Relaxed structures: Sc3PtZn3Si2

Films of Sc3PtZn3Si2 with (10-10) faces were cut to different thicknesses. Each has the bulk's composition, and bare surfaces. Indices refer to the conventional cell of the ordered crystal (P-62m). The in-plane lattice was held at the bulk's, and all atoms relaxed.

Sc3PtZn3Si2 (P-62m), relaxed in PBEsol:
{"group": "P-62m", "cell": {"a": 6.498, "c": 4.041}, "sites": [["Pt", "1a", 0, 0, 0], ["Sc", "3f", 0, 0.4195, 0], ["Si", "2d", "1/3", "2/3", 0.5], ["Zn", "3g", 0, 0.7522, 0.5]]}

The (10-10) surface of Sc3PtZn3Si2 (P-62m), 5.6 Å film, relaxed in r2SCAN:
9
Lattice="6.5705 0 0 0 4.0455 0 0 0 17.7203" pbc="T T F"
Sc 4.776 0 6.615
Si 6.504 2.023 6.871
Zn 2.367 2.023 7.486
Sc 0.536 0 8.86
Pt 3.309 0 8.86
Zn 4.997 2.023 8.86
Zn 2.367 2.023 10.234
Si 6.504 2.023 10.849
Sc 4.776 0 11.105

The (10-10) surface of Sc3PtZn3Si2 (P-62m), 5.6 Å film, relaxed in PBEsol:
9
Lattice="6.4983 0 0 0 4.0411 0 0 0 17.7203" pbc="T T F"
Sc 4.715 0 6.622
Si 6.434 2.021 6.88
Zn 2.346 2.021 7.504
Sc 0.526 0 8.86
Pt 3.285 0 8.86
Zn 4.938 2.021 8.86
Zn 2.346 2.021 10.216
Si 6.434 2.021 10.84
Sc 4.715 0 11.099

The (10-10) surface of Sc3PtZn3Si2 (P-62m), 11.3 Å film, relaxed in r2SCAN:
18
Lattice="6.5705 0 0 0 4.0455 0 0 0 23.3487" pbc="T T F"
Sc 4.753 0 6.609
Si 6.483 2.023 6.859
Zn 2.321 2.023 7.521
Sc 0.545 0 8.748
Pt 3.295 0 8.781
Zn 4.954 2.023 8.856
Zn 2.504 2.023 10.254
Si 0.03 2.023 10.742
Sc 4.683 0 11.201
Sc 1.397 0 12.147
Si 3.315 2.023 12.607
Zn 5.789 2.023 13.094
Zn 1.669 2.023 14.493
Pt 0.01 0 14.568
Sc 3.83 0 14.601
Zn 5.606 2.023 15.828
Si 3.198 2.023 16.49
Sc 1.468 0 16.74

The (10-10) surface of Sc3PtZn3Si2 (P-62m), 11.3 Å film, relaxed in PBEsol:
18
Lattice="6.4983 0 0 0 4.0411 0 0 0 23.3487" pbc="T T F"
Sc 4.685 0 6.644
Si 6.407 2.021 6.897
Zn 2.296 2.021 7.564
Sc 0.531 0 8.777
Pt 3.263 0 8.819
Zn 4.896 2.021 8.882
Zn 2.487 2.021 10.269
Si 0.035 2.021 10.745
Sc 4.643 0 11.217
Sc 1.394 0 12.131
Si 3.284 2.021 12.604
Zn 5.736 2.021 13.08
Pt 0.014 0 14.53
Zn 1.647 2.021 14.467
Sc 3.78 0 14.572
Zn 5.545 2.021 15.785
Si 3.157 2.021 16.451
Sc 1.436 0 16.704

The (10-10) surface of Sc3PtZn3Si2 (P-62m), 16.9 Å film, relaxed in r2SCAN:
27
Lattice="6.5705 0 0 0 4.0455 0 0 0 28.977" pbc="T T F"
Sc 4.745 0 6.578
Si 6.475 2.023 6.827
Zn 2.315 2.023 7.49
Sc 0.536 0 8.72
Pt 3.286 0 8.757
Zn 4.947 2.023 8.825
Zn 2.499 2.023 10.228
Si 0.022 2.023 10.708
Sc 4.684 0 11.179
Sc 1.379 0 12.121
Si 3.302 2.023 12.593
Zn 5.767 2.023 13.077
Pt 0.016 0 14.489
Sc 3.841 0 14.489
Zn 1.646 2.023 14.489
Zn 5.767 2.023 15.9
Si 3.302 2.023 16.384
Sc 1.379 0 16.856
Sc 4.684 0 17.798
Si 0.022 2.023 18.269
Zn 2.499 2.023 18.749
Pt 3.286 0 20.22
Zn 4.947 2.023 20.152
Sc 0.536 0 20.257
Zn 2.315 2.023 21.487
Si 6.475 2.023 22.15
Sc 4.745 0 22.399

The (10-10) surface of Sc3PtZn3Si2 (P-62m), 16.9 Å film, relaxed in PBEsol:
27
Lattice="6.4983 0 0 0 4.0411 0 0 0 28.977" pbc="T T F"
Sc 4.675 0 6.645
Si 6.397 2.021 6.895
Zn 2.288 2.021 7.564
Sc 0.52 0 8.78
Pt 3.253 0 8.826
Zn 4.887 2.021 8.881
Zn 2.477 2.021 10.271
Si 0.024 2.021 10.746
Sc 4.642 0 11.225
Sc 1.372 0 12.137
Si 3.271 2.021 12.615
Zn 5.712 2.021 13.096
Pt 0.02 0 14.489
Sc 3.793 0 14.489
Zn 1.627 2.021 14.489
Zn 5.712 2.021 15.881
Si 3.271 2.021 16.362
Sc 1.372 0 16.84
Sc 4.642 0 17.752
Si 0.024 2.021 18.231
Zn 2.477 2.021 18.706
Zn 4.887 2.021 20.096
Sc 0.52 0 20.197
Pt 3.253 0 20.151
Zn 2.288 2.021 21.413
Si 6.397 2.021 22.082
Sc 4.675 0 22.332

The (10-10) surface of Sc3PtZn3Si2 (P-62m), 22.5 Å film, relaxed in r2SCAN:
36
Lattice="6.5705 0 0 0 4.0455 0 0 0 34.6054" pbc="T T F"
Sc 4.741 0 6.55
Si 6.471 2.023 6.799
Zn 2.312 2.023 7.461
Sc 0.531 0 8.692
Pt 3.282 0 8.727
Zn 4.943 2.023 8.796
Zn 2.495 2.023 10.199
Si 0.018 2.023 10.677
Sc 4.679 0 11.149
Sc 1.375 0 12.092
Si 3.298 2.023 12.561
Zn 5.766 2.023 13.047
Pt 0.012 0 14.467
Sc 3.837 0 14.459
Zn 1.643 2.023 14.458
Zn 5.764 2.023 15.87
Si 3.296 2.023 16.353
Sc 1.385 0 16.836
Sc 4.671 0 17.769
Si 0.011 2.023 18.253
Zn 2.479 2.023 18.735
Sc 0.551 0 20.147
Pt 3.297 0 20.139
Zn 4.929 2.023 20.147
Zn 2.481 2.023 21.559
Si 0.013 2.023 22.045
Sc 4.66 0 22.513
Sc 1.394 0 23.456
Si 3.303 2.023 23.928
Zn 5.78 2.023 24.407
Zn 1.657 2.023 25.81
Sc 3.816 0 25.914
Pt 6.567 0 25.878
Zn 5.597 2.023 27.144
Si 3.186 2.023 27.806
Sc 1.456 0 28.055

The (10-10) surface of Sc3PtZn3Si2 (P-62m), 22.5 Å film, relaxed in PBEsol:
36
Lattice="6.4983 0 0 0 4.0411 0 0 0 34.6054" pbc="T T F"
Sc 4.67 0 6.649
Si 6.393 2.021 6.9
Zn 2.284 2.021 7.567
Sc 0.515 0 8.784
Pt 3.248 0 8.828
Zn 4.882 2.021 8.885
Zn 2.473 2.021 10.274
Si 0.02 2.021 10.746
Sc 4.637 0 11.228
Sc 1.368 0 12.14
Si 3.266 2.021 12.614
Zn 5.711 2.021 13.096
Pt 0.014 0 14.496
Sc 3.788 0 14.491
Zn 1.623 2.021 14.489
Zn 5.706 2.021 15.882
Si 3.263 2.021 16.364
Sc 1.377 0 16.849
Sc 4.626 0 17.757
Si 0.013 2.021 18.241
Zn 2.456 2.021 18.724
Sc 0.539 0 20.114
Pt 3.263 0 20.109
Zn 4.872 2.021 20.117
Zn 2.462 2.021 21.509
Si 0.017 2.021 21.991
Sc 4.617 0 22.466
Sc 1.388 0 23.377
Si 3.269 2.021 23.859
Zn 5.722 2.021 24.332
Zn 1.633 2.021 25.721
Sc 3.764 0 25.821
Pt 6.497 0 25.778
Zn 5.533 2.021 27.038
Si 3.143 2.021 27.706
Sc 1.421 0 27.956
